Relaxed structures: Fm-3m Al(100) on I-42d CuAlTe2(103)

16 cells of Al(100) on 2 of CuAlTe2(103), with [011] along [3-1-1]; the film is strained by +3.9% and −0.9% in the plane and −1.3% along its normal. The learned potential PET-MAD placed the film on the substrate, for up to three pairs of terminations. DFT then relaxed up to 6 Å on each side of the interface, with the rest of the substrate held and the rest of the film rigid, and the same atoms of each slab alone.

The interface (Al120Cu24Te48), relaxed in r2SCAN+rVV10:
192
Lattice="3.0086 10.8273 0 -12.0345 0 0 0 0 44.8" pbc="T T F"
Te -10.656 0.343 6.924
Te -4.639 0.343 6.924
Te -7.594 6.945 7.816
Te -1.577 6.945 7.816
Al -6.598 9.341 8.173
Al -0.58 9.341 8.173
Te -7.53 2.772 8.793
Te -1.512 2.772 8.793
Cu -11.83 0.694 9.146
Cu -5.813 0.694 9.146
Al -6.438 5.061 9.124
Al -0.421 5.061 9.124
Te -4.473 9.521 9.696
Te 1.544 9.521 9.696
Cu -8.91 7.452 9.999
Cu -2.893 7.452 9.999
Te -10.406 5.407 10.632
Te -4.388 5.407 10.632
Al -8.995 3.161 10.918
Al -2.978 3.161 10.918
Te -10.595 1.139 11.37
Te -4.578 1.139 11.37
Al -5.989 9.921 11.794
Al 0.028 9.921 11.794
Te -7.517 7.807 12.161
Te -1.5 7.807 12.161
Cu -6.017 5.75 12.614
Cu 0 5.75 12.614
Te -7.468 3.67 13.029
Te -1.451 3.67 13.029
Cu -6.017 1.59 13.445
Cu 0 1.59 13.445
Te -4.513 10.382 13.89
Te 1.504 10.382 13.89
Al -9.026 8.258 14.276
Al -3.009 8.258 14.276
Te -4.567 6.178 14.691
Te 1.451 6.178 14.691
Al -9.026 4.098 15.107
Al -3.009 4.098 15.107
Te -10.53 1.974 15.492
Te -4.513 1.974 15.492
Cu -6.017 10.766 15.937
Cu 0 10.766 15.937
Te -7.468 8.686 16.353
Te -1.451 8.686 16.353
Cu -6.017 6.606 16.768
Cu 0 6.606 16.768
Te -7.522 4.571 17.213
Te -1.504 4.571 17.213
Al -6.017 2.446 17.599
Al 0 2.446 17.599
Te -7.575 0.367 18.015
Te -1.558 0.367 18.015
Al -9.026 9.114 18.43
Al -3.009 9.114 18.43
Te -4.513 6.99 18.816
Te 1.504 6.99 18.816
Cu -9.026 4.955 19.261
Cu -3.009 4.955 19.261
Te -10.477 2.875 19.676
Te -4.459 2.875 19.676
Cu -9.026 0.795 20.092
Cu -3.009 0.795 20.092
Te -7.522 9.587 20.537
Te -1.504 9.587 20.537
Al -6.017 7.463 20.923
Al 0 7.463 20.923
Te -7.56 5.368 21.32
Te -1.579 5.388 21.344
Al -6.016 3.3 21.794
Al -0.009 3.333 21.766
Te -7.54 1.15 22.089
Te -1.495 1.178 22.06
Cu -9.084 9.932 22.491
Cu -3.065 9.901 22.545
Te 1.596 7.847 22.977
Te -4.485 7.84 23.056
Cu -8.983 5.776 23.387
Cu -2.973 5.795 23.459
Te -10.545 3.817 23.922
Te -4.545 3.794 23.98
Al -9.275 1.54 24.063
Al -3.17 1.56 24.063
Te -7.665 10.185 24.599
Te -1.573 10.289 24.596
Al 0.369 8.615 25.235
Al -5.878 8.29 25.314
Te -1.264 6.378 25.378
Te -7.658 6.237 25.556
Te -7.342 1.49 25.796
Te -1.23 1.879 25.775
Cu -5.588 3.361 26.427
Cu 0.633 4.695 26.356
Cu 2.319 10.092 26.433
Cu -4.208 8.759 27.037
Al -2.897 6.884 27.676
Al -9.533 5.762 27.838
Al -2.168 9.82 27.824
Al -3.891 4.373 27.935
Al 0.554 9.092 27.933
Al -10.956 0.344 28.003
Al -10.327 3.09 27.977
Al -1.067 3.717 28.013
Al -6.608 5.1 27.959
Al -0.153 6.399 28.012
Al -8.706 8.494 28.04
Al -5.259 10.69 27.953
Al -4.57 1.691 28.051
Al -6.044 7.786 28.106
Al -1.857 0.927 28.159
Al -7.396 2.537 28.198
Al -4.122 8.794 29.809
Al -6.366 0.654 29.933
Al -0.009 2.026 29.945
Al -8.526 4.15 29.921
Al -2.056 5.444 29.916
Al -4.85 6.063 29.945
Al 1.519 7.455 29.947
Al -1.336 8.135 29.904
Al -9.211 1.398 29.998
Al -2.831 2.748 29.969
Al 0.759 4.744 30.024
Al -7.739 6.751 29.965
Al -7.007 9.515 30.024
Al 2.267 10.128 30.027
Al -0.593 10.778 29.997
Al -5.599 3.401 30.055
Al -1.799 1.02 31.937
Al -7.426 2.374 31.923
Al -1.031 3.728 31.932
Al -6.667 5.088 31.944
Al -0.309 6.447 31.935
Al -3.117 7.124 31.901
Al -5.909 7.781 31.904
Al -5.149 10.477 31.912
Al -11.011 0.351 31.981
Al -4.61 1.688 31.961
Al -10.251 3.054 31.973
Al -3.846 4.423 31.982
Al -9.511 5.757 31.964
Al -8.744 8.457 31.98
Al 0.456 9.126 31.963
Al -2.359 9.809 31.953
Al -3.574 0.007 33.935
Al -6.394 0.684 33.935
Al -9.215 1.361 33.935
Al -0.001 2.038 33.935
Al -2.821 2.714 33.935
Al -5.642 3.391 33.935
Al -8.463 4.068 33.935
Al 0.751 4.744 33.935
Al -2.069 5.421 33.935
Al -4.89 6.098 33.935
Al -7.71 6.775 33.935
Al 1.503 7.451 33.935
Al -1.317 8.128 33.935
Al -4.138 8.805 33.935
Al -6.958 9.481 33.935
Al 2.256 10.158 33.935
Al -11.002 0.344 35.924
Al -1.788 1.02 35.924
Al -4.609 1.697 35.924
Al -7.43 2.374 35.924
Al -10.25 3.05 35.924
Al -1.036 3.727 35.924
Al -3.857 4.404 35.924
Al -6.678 5.081 35.924
Al -9.498 5.757 35.924
Al -0.284 6.434 35.924
Al -3.105 7.111 35.924
Al -5.925 7.787 35.924
Al -8.746 8.464 35.924
Al 0.468 9.141 35.924
Al -2.353 9.818 35.924
Al -5.173 10.494 35.924
Al -3.574 0.004 37.933
Al -6.395 0.681 37.933
Al -9.215 1.358 37.933
Al -0.001 2.034 37.933
Al -2.822 2.711 37.933
Al -5.643 3.388 37.933
Al -8.463 4.065 37.933
Al 0.751 4.741 37.933
Al -2.07 5.418 37.933
Al -4.89 6.095 37.933
Al -7.711 6.771 37.933
Al 1.503 7.448 37.933
Al -1.318 8.125 37.933
Al -4.138 8.801 37.933
Al -6.959 9.478 37.933
Al 2.255 10.155 37.933

The strained slab of Fm-3m Al(100) alone (Al96), relaxed in r2SCAN+rVV10:
96
Lattice="3.0086 10.8273 0 -12.0345 0 0 0 0 23.04" pbc="T T F"
Al -11.017 0.33 6.522
Al -1.803 1.007 6.522
Al -4.623 1.684 6.522
Al -7.444 2.36 6.522
Al -10.264 3.037 6.522
Al -1.05 3.714 6.522
Al -3.871 4.39 6.522
Al -6.692 5.067 6.522
Al -9.512 5.744 6.522
Al -0.298 6.42 6.522
Al -3.119 7.097 6.522
Al -5.939 7.774 6.522
Al -8.76 8.45 6.522
Al 0.454 9.127 6.522
Al -2.367 9.804 6.522
Al -5.187 10.481 6.522
Al -6.41 0.669 8.531
Al -9.231 1.346 8.531
Al -0.017 2.022 8.531
Al -2.837 2.699 8.531
Al -5.658 3.376 8.531
Al -8.479 4.052 8.531
Al 0.735 4.729 8.531
Al -2.085 5.406 8.531
Al -4.906 6.082 8.531
Al -7.726 6.759 8.531
Al 1.488 7.436 8.531
Al -1.333 8.113 8.531
Al -4.154 8.789 8.531
Al -6.974 9.466 8.531
Al 2.24 10.143 8.531
Al -0.581 10.819 8.531
Al -11.017 0.331 10.519
Al -1.803 1.008 10.519
Al -4.624 1.685 10.519
Al -7.444 2.361 10.519
Al -10.265 3.038 10.519
Al -1.051 3.715 10.519
Al -3.872 4.392 10.519
Al -6.692 5.068 10.519
Al -9.513 5.745 10.519
Al -0.299 6.422 10.519
Al -3.12 7.098 10.519
Al -5.94 7.775 10.519
Al -8.761 8.452 10.519
Al 0.453 9.129 10.519
Al -2.368 9.805 10.519
Al -5.188 10.482 10.519
Al -6.41 0.671 12.52
Al -9.23 1.348 12.52
Al -0.017 2.025 12.52
Al -2.837 2.702 12.52
Al -5.658 3.378 12.52
Al -8.478 4.055 12.52
Al 0.736 4.732 12.52
Al -2.085 5.408 12.52
Al -4.906 6.085 12.52
Al -7.726 6.762 12.52
Al 1.488 7.439 12.52
Al -1.333 8.115 12.52
Al -4.154 8.792 12.52
Al -6.974 9.469 12.52
Al 2.24 10.145 12.52
Al -0.581 10.822 12.52
Al -11.018 0.331 14.508
Al -1.804 1.008 14.508
Al -4.625 1.684 14.508
Al -7.445 2.361 14.508
Al -10.266 3.038 14.508
Al -1.052 3.715 14.508
Al -3.873 4.391 14.508
Al -6.693 5.068 14.508
Al -9.514 5.745 14.508
Al -0.3 6.421 14.508
Al -3.12 7.098 14.508
Al -5.941 7.775 14.508
Al -8.762 8.451 14.508
Al 0.452 9.128 14.508
Al -2.368 9.805 14.508
Al -5.189 10.482 14.508
Al -6.41 0.668 16.518
Al -9.231 1.345 16.518
Al -0.017 2.022 16.518
Al -2.838 2.698 16.518
Al -5.658 3.375 16.518
Al -8.479 4.052 16.518
Al 0.735 4.729 16.518
Al -2.086 5.405 16.518
Al -4.906 6.082 16.518
Al -7.727 6.759 16.518
Al 1.487 7.435 16.518
Al -1.333 8.112 16.518
Al -4.154 8.789 16.518
Al -6.975 9.465 16.518
Al 2.239 10.142 16.518
Al -0.581 10.819 16.518

The interface (Al120Cu24Te48), relaxed in r2SCAN+rVV10:
192
Lattice="3.0086 10.8273 0 -12.0345 0 0 0 0 44.8" pbc="T T F"
Te -4.621 9.537 7.014
Te 1.397 9.537 7.014
Te -4.573 5.44 7.605
Te 1.445 5.44 7.605
Cu -9.512 7.644 8.278
Cu -3.494 7.644 8.278
Te -10.559 1.235 8.518
Te -4.541 1.235 8.518
Al -9.706 3.642 9.113
Al -3.689 3.642 9.113
Cu -9.14 10.008 9.057
Al -5.974 9.999 9.119
Cu -3.123 10.008 9.057
Al 0.044 9.999 9.119
Te -7.398 7.777 9.692
Te -1.38 7.777 9.692
Cu -5.662 5.501 9.898
Cu 0.356 5.501 9.898
Te -7.477 3.654 10.484
Te -1.46 3.654 10.484
Cu -5.905 1.483 10.708
Cu 0.112 1.483 10.708
Te -4.515 10.383 11.35
Te 1.502 10.383 11.35
Al -9 8.252 11.703
Al -2.982 8.252 11.703
Te -4.567 6.178 12.136
Te 1.451 6.178 12.136
Al -9.026 4.098 12.551
Al -3.009 4.098 12.551
Te -10.53 1.974 12.937
Te -4.513 1.974 12.937
Cu -6.017 10.766 13.382
Cu 0 10.766 13.382
Te -7.468 8.686 13.797
Te -1.451 8.686 13.797
Cu -6.017 6.606 14.213
Cu 0 6.606 14.213
Te -7.522 4.571 14.658
Te -1.504 4.571 14.658
Al -6.017 2.446 15.044
Al 0 2.446 15.044
Te -7.575 0.367 15.459
Te -1.558 0.367 15.459
Al -9.026 9.114 15.875
Al -3.009 9.114 15.875
Te -4.513 6.99 16.261
Te 1.504 6.99 16.261
Cu -9.026 4.955 16.706
Cu -3.009 4.955 16.706
Te -10.477 2.875 17.121
Te -4.459 2.875 17.121
Cu -9.026 0.795 17.536
Cu -3.009 0.795 17.536
Te -7.522 9.587 17.981
Te -1.504 9.587 17.981
Al -6.017 7.463 18.367
Al 0 7.463 18.367
Te -7.575 5.383 18.783
Te -1.558 5.383 18.783
Al -6.017 3.303 19.198
Al 0 3.303 19.198
Te -7.522 1.179 19.584
Te -1.504 1.179 19.584
Cu -9.026 9.971 20.029
Cu -3.009 9.971 20.029
Te -4.459 7.891 20.444
Te 1.558 7.891 20.444
Cu -8.953 5.868 20.928
Cu -2.97 5.851 20.875
Te -10.487 3.815 21.275
Te -4.498 3.823 21.28
Al -9.038 1.658 21.665
Al -3.031 1.669 21.669
Te -7.508 10.341 22.022
Te -1.507 10.364 22.051
Al -5.978 8.235 22.565
Al 0.064 8.285 22.567
Te -1.538 6.253 22.977
Te -7.654 6.311 23.149
Cu -0.039 4.218 23.235
Cu -6.117 4.299 23.21
Te -7.388 2.12 23.655
Te -1.358 2.073 23.661
Cu 2.823 10.648 23.892
Cu -3.138 10.739 23.974
Te -4.517 8.733 24.674
Te 1.432 8.734 24.754
Te -4.458 4.636 25.167
Te -10.584 4.63 25.29
Al -2.78 6.772 25.337
Te -10.419 0.295 25.744
Al -9.02 2.545 25.659
Al -8.739 6.903 25.738
Al -2.761 2.692 25.787
Te -4.5 0.438 25.926
Al -1.229 6.818 27.651
Al -6.801 8.089 27.776
Al 0.939 3.461 27.9
Al -1.778 4.04 27.901
Al -4.788 4.768 27.888
Al -7.556 5.456 27.852
Al 1.628 6.212 27.934
Al -4.028 7.541 27.902
Al -9.558 8.8 27.898
Al -0.25 9.399 27.872
Al 0.163 0.744 27.955
Al -5.391 2.042 28.043
Al -8.074 2.726 28.018
Al -3.204 10.134 27.991
Al -5.854 10.748 27.963
Al -2.492 1.311 28.053
Al -9.989 1.703 29.802
Al -3.606 3.088 29.834
Al -9.278 4.444 29.828
Al -0.079 5.173 29.84
Al -2.88 5.788 29.77
Al -2.067 8.437 29.817
Al -7.751 9.828 29.835
Al -4.334 0.306 29.886
Al -7.172 1.016 29.936
Al -0.804 2.43 29.948
Al -6.466 3.796 29.937
Al -5.718 6.471 29.854
Al -8.487 7.138 29.89
Al 1.484 10.473 29.946
Al 0.727 7.816 29.951
Al -4.957 9.11 29.964
Al -5.389 2.051 31.843
Al -11.024 3.415 31.81
Al -4.628 4.783 31.843
Al -8.994 0.043 31.858
Al -11.768 0.686 31.867
Al -2.589 1.4 31.863
Al -8.232 2.744 31.873
Al -1.836 4.11 31.876
Al -7.471 5.45 31.873
Al -10.287 6.11 31.854
Al -1.091 6.799 31.876
Al -3.873 7.454 31.87
Al -6.714 8.148 31.868
Al -9.517 8.815 31.891
Al -0.311 9.495 31.884
Al -3.106 10.144 31.861
Al -4.357 0.368 33.85
Al -7.178 1.045 33.85
Al -9.999 1.722 33.85
Al -0.785 2.398 33.85
Al -3.605 3.075 33.85
Al -6.426 3.752 33.85
Al -9.246 4.428 33.85
Al -0.032 5.105 33.85
Al -2.853 5.782 33.85
Al -5.674 6.458 33.85
Al -8.494 7.135 33.85
Al 0.72 7.812 33.85
Al -2.101 8.489 33.85
Al -4.921 9.165 33.85
Al -7.742 9.842 33.85
Al 1.472 10.519 33.85
Al -8.966 0.028 35.838
Al -11.786 0.704 35.838
Al -2.572 1.381 35.838
Al -5.393 2.058 35.838
Al -8.213 2.734 35.838
Al -11.034 3.411 35.838
Al -1.82 4.088 35.838
Al -4.641 4.764 35.838
Al -7.461 5.441 35.838
Al -10.282 6.118 35.838
Al -1.068 6.795 35.838
Al -3.889 7.471 35.838
Al -6.709 8.148 35.838
Al -9.53 8.825 35.838
Al -0.316 9.501 35.838
Al -3.136 10.178 35.838
Al -4.358 0.365 37.848
Al -7.178 1.042 37.848
Al -9.999 1.718 37.848
Al -0.785 2.395 37.848
Al -3.606 3.072 37.848
Al -6.426 3.748 37.848
Al -9.247 4.425 37.848
Al -0.033 5.102 37.848
Al -2.854 5.779 37.848
Al -5.674 6.455 37.848
Al -8.495 7.132 37.848
Al 0.719 7.809 37.848
Al -2.101 8.485 37.848
Al -4.922 9.162 37.848
Al -7.743 9.839 37.848
Al 1.471 10.515 37.848
